Relaxed structures from a DFT study of an O vacancy in a stack of monoclinic HfO2(010) between Mo(110) electrodes with 5.6 more O per nm²

They can include metastable forms and reference structures, such as a clean host or a free molecule. Learned potentials proposed many of the starting structures, and made any amorphous part.

A periodic cell (Hf56Mo75O123, net moment 1 μB), relaxed in HSE06:
254
Lattice="10.59 0 0 -1.6816 10.0883 0 -0.1836 -0.7258 30.254" pbc="T T T"
Mo 7.848 5.65 0.032
Mo 7.572 0.498 0.126
Mo 4.964 2.502 0.074
Mo 7.626 3.094 0.099
Mo -0.201 3.839 0.146
Mo -0.069 6.483 0.114
Mo 8.084 8.358 0.129
Mo 0.159 9.14 0.143
Mo 6.164 1.393 2.146
Mo 3.745 3.446 2.136
Mo 3.985 6.125 2.125
Mo 4.21 8.796 2.119
Mo 0.766 0.061 2.18
Mo 3.465 0.726 2.17
Mo 8.945 2.1 2.247
Mo 1.005 2.719 2.186
Mo 6.443 4.108 2.25
Mo 9.121 4.781 2.241
Mo 1.284 5.462 2.229
Mo 6.648 6.78 2.23
Mo -1.19 7.424 2.232
Mo 1.513 8.108 2.218
Mo 6.976 9.502 2.16
Mo 7.399 0.418 4.389
Mo 10.096 1.078 4.391
Mo 2.244 1.764 4.386
Mo 4.936 2.425 4.367
Mo 7.654 3.112 4.378
Mo -0.21 3.771 4.429
Mo 2.505 4.471 4.38
Mo 5.183 5.108 4.399
Mo 7.919 5.784 4.426
Mo 0.039 6.452 4.432
Mo 2.771 7.155 4.398
Mo 5.469 7.801 4.386
Mo 8.189 8.482 4.434
Mo 0.295 9.139 4.416
Mo 3.016 9.819 4.359
Mo 6.2 1.393 6.5
Mo 1.061 2.769 6.529
Mo 0.766 0.045 6.649
Mo 3.501 0.754 6.581
Mo 8.909 2.074 6.602
Mo 3.729 3.445 6.631
Mo 6.399 4.099 6.551
Mo 9.171 4.783 6.617
Mo 1.278 5.463 6.641
Mo 6.668 6.785 6.605
Mo 1.518 8.146 6.614
Mo 4.238 8.829 6.607
Mo 6.952 9.454 6.614
Mo 3.967 6.135 6.651
Mo -1.203 7.433 6.669
Mo 3.063 9.854 8.613
Mo 10.175 1.309 8.651
Mo 5.034 2.382 8.699
Mo 7.577 2.949 8.674
Mo 7.857 5.632 8.709
Mo 0.256 9.205 8.698
Mo 7.406 0.407 8.811
Mo 2.245 1.752 8.758
Mo -0.208 3.91 8.826
Mo 2.426 4.309 8.789
Mo 5.275 5.107 8.813
Mo 5.465 7.782 8.826
Mo 0.077 6.564 8.918
Mo 2.692 7.242 8.863
Mo 7.989 8.439 8.882
O 9.305 0.086 9.942
O 3.551 5.466 10.021
O 9.423 5.428 10.158
O -0.916 8.135 10.171
O -0.257 2.534 10.514
O 2.383 2.912 10.519
O 4.068 7.912 10.501
O 2.138 0.256 10.594
O 6.532 5.274 10.571
O 1.368 7.109 10.623
O 6.802 7.865 10.557
O 4.992 2.791 10.669
O 7.747 2.947 10.669
O 7.019 0.369 10.911
Hf 8.79 1.418 11.5
Hf 3.636 1.483 11.468
Hf 8.05 6.426 11.491
Hf 2.925 6.45 11.706
Hf 0.962 3.437 11.933
Hf 0.3 8.682 11.86
Hf 5.474 8.746 11.947
Hf 6.329 3.636 11.955
O 2.059 9.72 12.472
O 2.611 4.691 12.609
O 8.872 -0.299 12.67
O 7.964 4.807 12.719
O -1.178 7.367 12.849
O 2.247 2.208 13.031
O -0.412 2.253 13.033
O 4.886 2.297 13.1
O 7.544 2.305 13.137
O 6.761 7.313 13.099
O 1.49 7.362 13.149
O 4.12 7.387 13.07
O 0.062 4.751 13.296
O 5.294 4.822 13.333
O -0.654 9.759 13.374
O 6.285 -0.305 13.542
Hf 8.172 8.71 14.048
Hf 3.672 3.697 14.097
Hf 8.973 3.694 14.093
Hf 2.866 8.777 14.139
Hf 0.16 6.436 14.51
Hf 0.975 1.362 14.553
Hf 6.266 1.435 14.575
Hf 5.467 6.471 14.555
O 9.861 0.334 15.217
O 4.504 0.398 15.228
O 3.717 5.417 15.222
O 9.041 5.402 15.225
O 2.401 2.79 15.568
O 7.714 2.814 15.62
O -1.038 7.826 15.622
O 1.597 7.857 15.634
O 6.898 7.856 15.602
O -0.232 2.793 15.663
O 5.044 2.836 15.705
O 4.24 7.846 15.693
O 1.085 5.398 15.995
O 6.385 5.399 16.023
O 1.894 0.364 16.067
O 7.186 0.39 16.094
Hf 3.624 1.437 16.728
Hf 8.939 1.413 16.699
Hf 2.809 6.467 16.707
Hf 8.109 6.465 16.69
Hf 1.051 3.68 17.126
Hf 6.358 3.68 17.15
Hf 0.229 8.705 17.132
Hf 5.526 8.727 17.146
O 3.637 -0.313 17.822
O 8.944 -0.317 17.816
O 2.785 4.725 17.811
O 8.086 4.74 17.823
O -0.37 2.294 18.189
O 4.921 2.291 18.213
O -1.203 7.339 18.174
O 4.087 7.336 18.207
O 2.269 2.304 18.267
O 7.575 2.298 18.276
O 1.441 7.332 18.281
O 6.739 7.335 18.27
O 0.144 4.732 18.631
O 5.434 4.735 18.644
O 1.004 -0.329 18.657
O 6.29 -0.327 18.665
Hf 3.705 3.694 19.308
Hf 9.002 3.685 19.297
Hf 2.867 8.728 19.305
Hf 8.171 8.717 19.296
Hf 0.996 1.411 19.733
Hf 6.292 1.417 19.742
Hf 0.164 6.453 19.749
Hf 5.453 6.469 19.74
O 4.56 0.365 20.428
O 9.86 0.361 20.403
O 3.725 5.411 20.431
O 9.023 5.409 20.427
O 2.429 2.805 20.801
O 7.726 2.808 20.784
O 1.595 7.85 20.798
O 6.888 7.853 20.792
O -0.216 2.799 20.862
O 5.075 2.804 20.871
O -1.054 7.842 20.874
O 4.24 7.84 20.893
O 7.217 0.364 21.239
O 1.081 5.408 21.246
O 6.386 5.414 21.227
O 1.912 0.375 21.254
Hf 3.647 1.417 21.909
Hf 8.943 1.408 21.877
Hf 2.812 6.471 21.92
Hf 8.098 6.471 21.905
Hf 1.07 3.663 22.343
Hf 6.354 3.691 22.328
Hf 0.233 8.73 22.335
Hf 5.513 8.724 22.353
O 8.942 -0.305 23.03
O 3.636 -0.302 23.052
O 2.76 4.747 23.05
O 8.069 4.762 23.065
O -0.358 2.267 23.372
O 4.925 2.295 23.383
O 7.582 2.288 23.41
O -1.203 7.338 23.405
O 1.446 7.342 23.431
O 4.076 7.357 23.437
O 2.28 2.289 23.483
O 6.729 7.344 23.452
O 6.264 -0.295 23.824
O 0.1 4.728 23.839
O 5.408 4.745 23.798
O 1.036 -0.331 23.878
Hf 9.019 3.596 24.422
Hf 3.705 3.676 24.499
Hf 8.187 8.748 24.49
Hf 2.889 8.78 24.547
Hf 6.274 1.451 24.925
Hf 5.475 6.446 24.948
Hf 0.231 6.465 24.879
Hf 1.069 1.37 25.036
O 9.987 0.3 25.72
O 3.785 5.343 25.686
O 4.633 0.366 25.753
O 7.716 2.872 25.882
O 1.616 7.795 25.923
O 6.933 7.894 25.947
O -0.256 2.803 26
O 2.404 2.849 25.996
O 5.099 2.825 26.025
O -1.016 7.705 26.094
O 4.27 7.761 26.192
O 7.308 0.348 26.267
O 6.576 5.445 26.309
O 0.992 5.408 26.435
O 2.11 0.331 26.495
Hf 8.889 1.508 27.066
Hf 3.689 1.681 27.192
Hf 2.789 6.35 27.151
Hf 8.123 6.577 27.254
Hf 5.654 8.789 27.402
Hf 6.438 3.754 27.539
Hf 0.316 8.616 27.488
Hf 0.842 3.633 27.643
O 8.098 4.849 28.221
O 7.401 2.21 28.317
O 8.689 -0.092 28.401
O 2.011 7.8 28.441
O -0.465 2.209 28.529
O 2.161 2.36 28.523
O 4.734 3.062 28.512
O 2.143 4.947 28.545
O 6.779 7.403 28.5
O -0.882 7.244 28.665
O 1.109 -0.268 28.946
O 3.917 0.493 28.891
O 4.215 6.063 28.86
O 4.495 8.799 29.074
Mo 9.917 0.402 30.077
Mo 2.118 1.027 30.215
Mo 2.158 3.666 30.247
Mo 5.019 4.473 30.178
Mo 2.475 6.358 30.178
Mo 5.373 7.077 30.214
Mo 2.645 8.995 30.209
